Relaxed surfaces of Ti4Zn2O (Fd-3m)

Miller indices refer to the conventional cell with roughly a = 11.6 Å. A slab's termination, or an adsorbate's site, needn't be the most stable one. Unless it was free, the lattice is the bulk crystal's, which may come from another functional.

A (111) slab (8 O, 32 Ti and 16 Zn atoms), relaxed in r2SCAN with the first 21 atoms held:
56
Lattice="8.1646 0 0 -4.0823 7.0708 0 0 0 26.5169" pbc="T T F"
Ti 4.624 0.313 11.719
Ti 7.623 0.313 11.719
Ti 6.123 2.909 11.719
O 0 2.357 12.11
O 4.082 2.357 12.11
Ti -2.041 5.892 12.11
O 2.041 5.892 12.11
Ti 2.041 1.804 12.501
Ti 0.542 4.401 12.501
Ti 3.54 4.401 12.501
Zn -2.041 4.214 14.016
Zn -3.495 6.731 14.016
Zn -0.588 6.731 14.016
Ti -0.542 2.044 14.167
Ti 4.624 2.044 14.167
Ti 2.041 6.518 14.167
Zn 2.041 3.535 14.496
Ti 2.041 1.178 15.443
O 6.123 1.178 15.443
Ti 0 4.714 15.443
Ti 4.082 4.714 15.443
Zn -0.704 1.951 7.046
Zn 4.786 1.951 7.046
Zn 2.041 6.705 7.046
Zn -2.041 5.892 7.347
Ti 2.041 1.835 7.653
Ti 0.569 4.385 7.653
Ti 3.514 4.385 7.653
Ti -2.041 3.592 8.629
Ti -4.034 7.043 8.629
Ti -0.049 7.043 8.629
O 2.041 3.535 8.866
Zn 6.123 1.178 9.687
Ti 0.549 2.674 10.09
Ti 3.533 2.674 10.09
Ti 2.041 5.258 10.09
Zn 2.041 0.472 10.185
Zn -0.612 5.067 10.185
Zn 4.694 5.067 10.185
Zn -2.041 5.892 16.478
Ti 4.611 0.305 16.694
Ti 7.636 0.305 16.694
Ti 6.123 2.925 16.694
Zn 0.686 2.753 16.965
Zn 3.396 2.753 16.965
Zn 2.041 5.1 16.965
Ti 2.041 0.624 18.406
Ti -0.48 4.991 18.406
Ti 4.562 4.991 18.406
O 4.102 0.012 18.786
O 8.145 0.012 18.786
O 6.123 3.512 18.786
Ti -0.606 2.007 19.028
Ti 4.688 2.007 19.028
Ti 2.041 6.592 19.028
Ti 2.041 3.535 19.145

A (100) slab (8 O, 32 Ti and 16 Zn atoms), relaxed in r2SCAN:
56
Lattice="8.1646 0 0 0 8.1646 0 0 0 26.2465" pbc="T T F"
Ti 5.019 0 7.536
Zn 2.539 1.282 7.572
Zn 2.539 6.882 7.572
O 8.141 4.082 7.736
Ti 1.801 4.082 8.212
Zn 0.291 0 8.439
Ti 7.449 2.633 8.814
Ti 7.449 5.532 8.814
Ti 4.626 2.437 8.982
Ti 4.626 5.727 8.982
Zn 3.617 0 9.734
Ti 6.237 0 9.794
Ti 1.755 1.773 10.049
Ti 1.755 6.392 10.049
O 6.101 2.059 10.361
O 6.101 6.105 10.361
Zn 3.257 4.082 10.54
Zn 0.608 4.082 10.714
Ti 6.068 4.082 10.981
Ti 4.56 1.508 11.712
Ti 7.616 1.498 11.694
Ti 4.56 6.656 11.712
Ti 7.616 6.666 11.694
Ti 2.011 0 12.558
Zn 1.977 2.617 12.573
Zn 1.977 5.548 12.573
Ti 4.033 4.082 13.038
O 4.042 0 13.128
O 8.124 0 13.119
Ti 8.115 4.082 13.209
Ti 6.093 0 13.689
Zn 6.059 2.617 13.674
Zn 6.059 5.548 13.674
Ti 0.478 1.508 14.535
Ti 0.478 6.656 14.535
Ti 3.533 1.498 14.552
Ti 3.533 6.666 14.552
Ti 1.986 4.082 15.266
Zn 4.69 4.082 15.532
Zn 7.339 4.082 15.707
O 2.019 2.059 15.886
O 2.019 6.105 15.886
Ti 5.837 1.773 16.198
Ti 5.837 6.392 16.198
Ti 2.155 0 16.452
Zn 7.699 0 16.513
Ti 0.544 2.437 17.264
Ti 0.544 5.727 17.264
Ti 3.367 2.633 17.433
Ti 3.367 5.532 17.433
Zn 4.373 0 17.807
Ti 5.883 4.082 18.035
O 4.059 4.082 18.511
Ti 0.936 0 18.711
Zn 6.622 1.282 18.674
Zn 6.622 6.882 18.674

A (110) slab (12 O, 48 Ti and 24 Zn atoms), relaxed in r2SCAN with the first 28 atoms held:
84
Lattice="8.1646 0 0 0 11.5465 0 0 0 25.4936" pbc="T T F"
Zn 2.041 5.358 11.432
Zn 6.123 6.189 11.432
Ti 4.624 1.443 11.478
Ti 7.623 1.443 11.478
Ti 0.542 10.103 11.478
Ti 3.54 10.103 11.478
Ti 2.041 2.887 12.02
O 6.123 2.887 12.02
O 2.041 8.66 12.02
Ti 6.123 8.66 12.02
Zn 2.041 0.416 12.608
Ti 4.624 4.33 12.562
Ti 7.623 4.33 12.562
Ti 0.542 7.217 12.562
Ti 3.54 7.217 12.562
Zn 6.123 11.131 12.608
Ti 0 0 14.061
Ti 4.082 0 14.061
Ti 6.123 2.21 14.061
Zn 0.588 2.471 14.061
Zn 3.495 2.471 14.061
Ti 2.041 5.097 14.061
O 0 5.773 14.061
O 4.082 5.773 14.061
Ti 6.123 6.45 14.061
Zn 4.67 9.076 14.061
Zn 7.577 9.076 14.061
Ti 2.041 9.337 14.061
Zn 2.041 0.437 7.323
Zn 6.123 11.109 7.323
Ti 4.583 4.136 7.597
Ti 7.664 4.136 7.597
Ti 0.5 7.411 7.597
Ti 3.582 7.411 7.597
Ti 2.041 2.886 7.839
Ti 6.123 8.661 7.839
O 6.123 2.82 7.954
Zn 2.041 5.389 8.047
Zn 6.123 6.157 8.047
O 2.041 8.727 7.954
Ti 4.642 1.449 8.552
Ti 7.605 1.449 8.552
Ti 0.56 10.098 8.552
Ti 3.522 10.098 8.552
Ti 0 5.773 9.828
Ti 4.082 5.773 9.828
Ti 2.041 0.68 9.906
Ti 6.123 10.867 9.906
O 0 0 10.009
O 4.082 0 10.009
Zn 0.64 3.303 9.97
Zn 3.443 3.303 9.97
Ti 6.123 3.597 9.993
Ti 2.041 7.95 9.993
Zn 4.722 8.244 9.97
Zn 7.525 8.244 9.97
Zn 2.041 0.411 15.469
Ti 4.625 4.352 15.537
Ti 7.622 4.352 15.537
Ti 0.543 7.194 15.537
Ti 3.54 7.194 15.537
Zn 6.123 11.136 15.469
O 6.123 2.908 16.047
O 2.041 8.639 16.047
Ti 2.041 2.823 16.251
Ti 6.123 8.723 16.251
Ti 4.593 1.453 16.638
Ti 7.654 1.453 16.638
Ti 0.511 10.093 16.638
Ti 3.572 10.093 16.638
Zn 2.041 5.33 16.714
Zn 6.123 6.217 16.714
O 0 0 17.912
O 4.082 0 17.912
Ti 6.123 3.679 17.948
Ti 2.041 7.867 17.948
Ti 2.041 0.585 18.034
Ti 6.123 10.962 18.034
Ti 0 5.773 18.114
Ti 4.082 5.773 18.114
Zn 0.648 3.251 18.39
Zn 3.435 3.251 18.39
Zn 4.73 8.295 18.39
Zn 7.517 8.295 18.39

A (311) slab (12 O, 48 Ti and 24 Zn atoms), relaxed in r2SCAN with the first 28 atoms held:
84
Lattice="8.1646 0 0 -4.0823 13.5395 0 0 0 24.3923" pbc="T T F"
Zn -2.041 12.048 10.831
Ti 0.542 2.952 10.871
Ti 3.54 2.952 10.871
Ti 0 0 11.075
Ti 4.082 0 11.075
Ti -2.041 6.77 11.075
O 2.041 6.77 11.075
Zn 6.123 1.492 11.319
Ti 0.542 10.587 11.279
Ti 3.54 10.587 11.279
Zn 2.041 1.137 12.071
Ti 0.542 5.664 12.15
Ti 3.54 5.664 12.15
Ti 6.123 3.981 12.204
Zn -0.588 8.439 12.321
Zn 4.67 8.439 12.321
Ti 2.041 8.327 12.558
O 0 3.693 12.816
O 4.082 3.693 12.816
Ti -2.041 10.462 12.816
O 2.041 10.462 12.816
Ti 2.041 12.597 13.074
Zn -3.495 12.486 13.31
Zn -0.588 12.486 13.31
Ti 2.041 3.404 13.428
Ti 4.624 1.721 13.482
Ti 7.623 1.721 13.482
Zn 6.123 6.248 13.561
Zn 2.041 8.213 7.159
Zn 6.123 4.854 7.39
Ti 2.041 12.191 7.383
Ti -0.452 9.158 7.586
Ti 4.535 9.158 7.586
Ti 0.462 6.197 7.654
Ti 3.62 6.197 7.654
Ti 0.559 3.314 8.004
Ti 3.523 3.314 8.004
O -2.041 12.766 7.993
Zn -2.041 7.19 8.432
Zn 4.8 0.835 8.569
Zn 7.447 0.835 8.569
Ti -3.546 11.759 8.648
Ti -0.536 11.759 8.648
Ti 2.041 10.06 8.899
Ti 2.041 0.823 9.071
Ti 6.123 3.043 9.281
O 2.041 3.053 9.397
O -0.009 9.817 9.432
O 4.092 9.817 9.432
Ti 2.041 5.178 9.714
Zn -0.603 5.121 9.771
Zn 4.686 5.121 9.771
Ti 0.581 7.808 9.94
Ti 3.501 7.808 9.94
Ti -2.041 9.525 10.016
Zn 2.041 12.441 9.956
Zn 2.041 5.846 14.336
Ti 0.549 10.299 14.292
Ti 3.534 10.299 14.292
Ti 2.041 0.62 14.622
O 6.123 0.673 14.605
Ti 0.072 7.38 14.626
Ti 4.011 7.38 14.626
Zn -2.041 8.839 14.729
Ti -0.46 4.432 14.77
Ti 4.542 4.432 14.77
Ti 0.537 13.099 15.585
Ti 3.545 13.099 15.585
Ti -2.041 11.49 15.674
Ti 6.123 2.412 15.843
Zn 2.041 8.539 15.948
Zn 0.562 2.187 15.983
Zn 3.521 2.187 15.983
O 6.123 4.423 16.011
O 0.024 11.143 16.231
O 4.059 11.143 16.231
Ti 2.041 4.261 16.273
Ti 6.123 6.44 16.341
Ti 2.041 11.013 16.497
Ti -0.558 9.216 16.763
Ti 4.641 9.216 16.763
Zn 0.766 6.518 16.982
Zn 3.317 6.518 16.982
Zn 2.041 0.328 17.069

A (211) slab (20 O, 80 Ti and 40 Zn atoms), relaxed in r2SCAN with the first 52 atoms held:
140
Lattice="8.1646 0 0 0 19.9992 0 0 0 26.4846" pbc="T T F"
Ti 4.624 1.276 11.198
Ti 7.623 1.276 11.198
Zn 4.67 8.093 11.225
Zn 7.577 8.093 11.225
Ti 4.624 16.275 11.198
Ti 7.623 16.275 11.198
Ti 2.041 2.942 11.438
Ti 2.041 7.942 11.438
Zn 2.041 14.759 11.385
Ti 2.041 0 12.064
O 6.123 0 12.064
Zn 6.123 5.72 12.064
O 2.041 10 12.064
Ti 6.123 10 12.064
Zn 6.123 14.279 12.064
Zn 2.041 5.24 12.743
Ti 2.041 12.057 12.69
Ti 2.041 17.057 12.69
Ti 4.624 3.724 12.929
Ti 7.623 3.724 12.929
Zn 4.67 11.906 12.903
Zn 7.577 11.906 12.903
Ti 4.624 18.723 12.929
Ti 7.623 18.723 12.929
Ti 0 6.666 13.242
Ti 4.082 6.666 13.242
O 0 16.666 13.242
O 4.082 16.666 13.242
Zn 0.588 1.427 13.582
Zn 3.495 1.427 13.582
Ti 0.542 9.609 13.555
Ti 3.54 9.609 13.555
Ti 0.542 14.609 13.555
Ti 3.54 14.609 13.555
Zn 6.123 8.093 13.742
Ti 6.123 1.276 13.795
Ti 6.123 16.275 13.795
Ti 2.041 3.333 14.421
O 6.123 3.333 14.421
Zn 2.041 7.613 14.421
O 2.041 13.333 14.421
Ti 6.123 13.333 14.421
Zn 2.041 19.052 14.421
Ti 6.123 5.391 15.047
Ti 6.123 10.39 15.047
Zn 6.123 18.573 15.1
Zn 0.588 5.24 15.26
Zn 3.495 5.24 15.26
Ti 0.542 12.057 15.286
Ti 3.54 12.057 15.286
Ti 0.542 17.057 15.286
Ti 3.54 17.057 15.286
Zn 6.123 7.403 7.27
Ti 6.123 3.355 7.525
O 6.123 12.997 7.673
Zn 4.604 5.342 7.972
Zn 7.643 5.342 7.972
Zn 2.041 18.612 7.976
Ti 2.041 5.211 8.231
Ti 2.041 10.111 8.311
Ti 4.677 11.949 8.354
Ti 7.57 11.949 8.354
Ti 4.647 17.073 8.414
Ti 7.6 17.073 8.414
Ti 4.398 19.849 8.446
Ti 7.849 19.849 8.446
O 0.039 9.941 8.589
O 4.043 9.941 8.589
Zn 0.721 14.65 8.599
Zn 3.361 14.65 8.599
Ti 0.47 2.999 8.922
Ti 3.612 2.999 8.922
Ti 0.536 7.908 8.906
Ti 3.547 7.908 8.906
Zn 6.123 1.483 9.037
Ti 6.123 14.473 9.035
Ti 6.123 9.508 9.086
Zn 2.041 12.494 9.22
Zn 2.041 0.831 9.528
Ti 6.123 6.623 9.602
O 2.041 6.648 9.731
Ti 2.041 16.658 9.673
O 6.123 16.645 9.781
Ti 6.123 3.746 10.344
Ti 6.123 18.731 10.361
Zn 6.123 11.892 10.487
Zn 0.591 18.608 10.506
Zn 3.491 18.608 10.506
Ti 0.508 5.423 10.6
Ti 3.574 5.423 10.6
Ti 0.552 10.423 10.632
Ti 3.53 10.423 10.632
Ti 0.059 13.318 10.782
Ti 4.023 13.318 10.782
O 4.085 3.348 10.9
O 8.162 3.348 10.9
O 4.09 10.005 15.582
O 8.157 10.005 15.582
Ti 0.012 19.96 15.694
Ti 4.07 19.96 15.694
Ti 4.623 2.939 15.866
Ti 7.624 2.939 15.866
Ti 4.59 7.935 15.926
Ti 7.657 7.935 15.926
Ti 2.041 14.64 16.01
Zn 4.703 14.746 16.004
Zn 7.544 14.746 16.004
Ti 2.041 9.647 16.098
Zn 2.041 1.453 16.238
O 2.041 16.649 16.7
Zn 6.123 0.904 16.835
O 6.123 6.661 16.766
Ti 2.041 6.604 16.865
Zn 6.123 12.564 16.883
Ti 6.123 16.749 16.905
Ti 2.041 18.702 17.285
Ti 2.041 3.852 17.424
Ti 4.704 10.401 17.519
Ti 7.543 10.401 17.519
Ti 4.64 5.39 17.59
Ti 7.607 5.39 17.59
O 4.13 3.424 17.908
O 8.117 3.424 17.908
Ti 0.502 13.249 17.852
Ti 3.58 13.249 17.852
Zn 4.669 18.724 18.035
Zn 7.578 18.724 18.035
Ti 0.59 16.138 18.07
Ti 3.492 16.138 18.07
Ti 0.325 1.446 18.231
Ti 3.758 1.446 18.231
Zn 2.041 11.084 18.242
Ti 6.123 3.066 18.306
Ti 6.123 8.037 18.272
Zn 0.756 8.219 18.333
Zn 3.326 8.219 18.333
Zn 6.123 14.576 18.392
O 6.123 9.864 18.722
Zn 2.041 6.02 19.216
Ti 6.123 0.559 19.361

A (331) slab (16 O, 64 Ti and 32 Zn atoms), relaxed in r2SCAN with the first 43 atoms held:
112
Lattice="8.1646 0 0 4.0823 17.7944 0 0 0 26.0592" pbc="T T F"
Ti 3.54 11.114 11.032
Ti 8.707 11.114 11.032
Zn 3.495 4.151 11.133
Zn 8.752 4.151 11.133
Ti 6.123 4.405 11.073
Ti 2.041 1.595 11.735
Zn 10.206 13.183 11.705
O 4.082 0.937 11.89
O 8.165 0.937 11.89
Zn 6.123 7.294 11.885
Ti 6.123 9.834 11.89
O 10.206 9.834 11.89
Zn 6.123 12.374 11.896
Ti 6.123 0.278 12.046
Zn 2.041 6.485 12.076
Zn 8.752 15.517 12.648
Zn 11.659 15.517 12.648
Ti 3.54 8.553 12.749
Ti 8.707 8.553 12.749
Ti 6.123 15.263 12.708
Ti 4.624 2.685 13.018
Ti 7.623 2.685 13.018
Ti 2.041 4.214 13.215
O 6.123 4.214 13.215
Ti 4.082 13.112 13.215
Ti 8.165 13.112 13.215
Ti 4.624 5.744 13.411
Ti 7.623 5.744 13.411
Ti 10.206 10.961 13.722
Ti 4.624 17.67 13.681
Ti 7.623 17.67 13.681
Zn 4.67 10.707 13.782
Zn 7.577 10.707 13.782
Zn 2.041 1.944 14.354
Ti 6.123 8.151 14.384
Zn 6.123 1.135 14.545
O 4.082 7.492 14.539
O 8.165 7.492 14.539
Zn 10.206 13.85 14.534
O 6.123 16.39 14.539
Ti 10.206 16.39 14.539
Ti 2.041 6.834 14.695
Zn 6.123 13.041 14.725
Zn 0.688 2.481 7.17
Zn 3.395 2.481 7.17
Ti 6.123 2.174 7.597
Ti 0.036 0.043 7.965
Ti 4.046 0.043 7.965
Zn 8.812 15.322 8.248
Zn 11.599 15.322 8.248
Ti 4.661 4.501 8.517
Ti 7.586 4.501 8.517
Ti 6.123 15.827 8.584
Zn 2.041 6.062 8.779
Zn 6.123 6.887 8.844
Zn 2.041 0.865 9.226
Ti 2.041 3.474 9.157
Ti 10.206 12.765 9.195
O 6.123 3.249 9.355
O 4.091 12.241 9.449
O 8.156 12.241 9.449
Zn 10.206 17.721 9.388
Ti 6.123 11.644 9.471
Zn 4.796 8.982 9.76
Zn 7.451 8.982 9.76
Ti 4.614 1.992 10.138
Ti 7.633 1.992 10.138
Ti 2.041 8.676 10.193
Ti 4.023 6.566 10.42
Ti 8.224 6.566 10.42
Ti 4.593 13.945 10.357
Ti 7.654 13.945 10.357
Ti 10.206 15.384 10.429
O 6.123 15.504 10.604
Ti 4.626 17.024 10.768
Ti 7.62 17.024 10.768
Ti 6.123 3.953 15.322
Zn 3.461 4.247 15.285
Zn 8.786 4.247 15.285
Ti 4.601 15.097 15.344
Ti 7.646 15.097 15.344
Ti 3.506 9.264 15.615
Ti 8.741 9.264 15.615
O 10.206 10.774 15.85
Ti 4.045 1.863 16.015
Ti 8.202 1.863 16.015
Ti 6.123 10.83 16.004
Ti 3.587 12.268 16.014
Ti 8.66 12.268 16.014
Ti 4.65 6.369 16.255
Ti 7.597 6.369 16.255
Ti 6.123 17.475 16.362
Zn 8.856 17.239 16.506
Zn 11.555 17.239 16.506
Zn 6.123 8.51 16.972
O 6.123 5.12 17.143
O 4.085 13.97 17.14
O 8.162 13.97 17.14
Ti 10.206 14.715 17.062
Zn 2.041 7.582 17.171
Ti 6.123 13.419 17.212
Ti 2.041 5.039 17.271
Zn 6.123 1.638 17.815
Zn 2.041 2.567 17.786
Ti 4.612 3.879 17.79
Ti 7.635 3.879 17.79
Ti 4.651 15.67 18.139
Ti 7.596 15.67 18.139
O 6.123 17.103 18.529
Ti 0.477 0.676 18.594
Ti 3.605 0.676 18.594
Ti 10.206 16.868 18.769
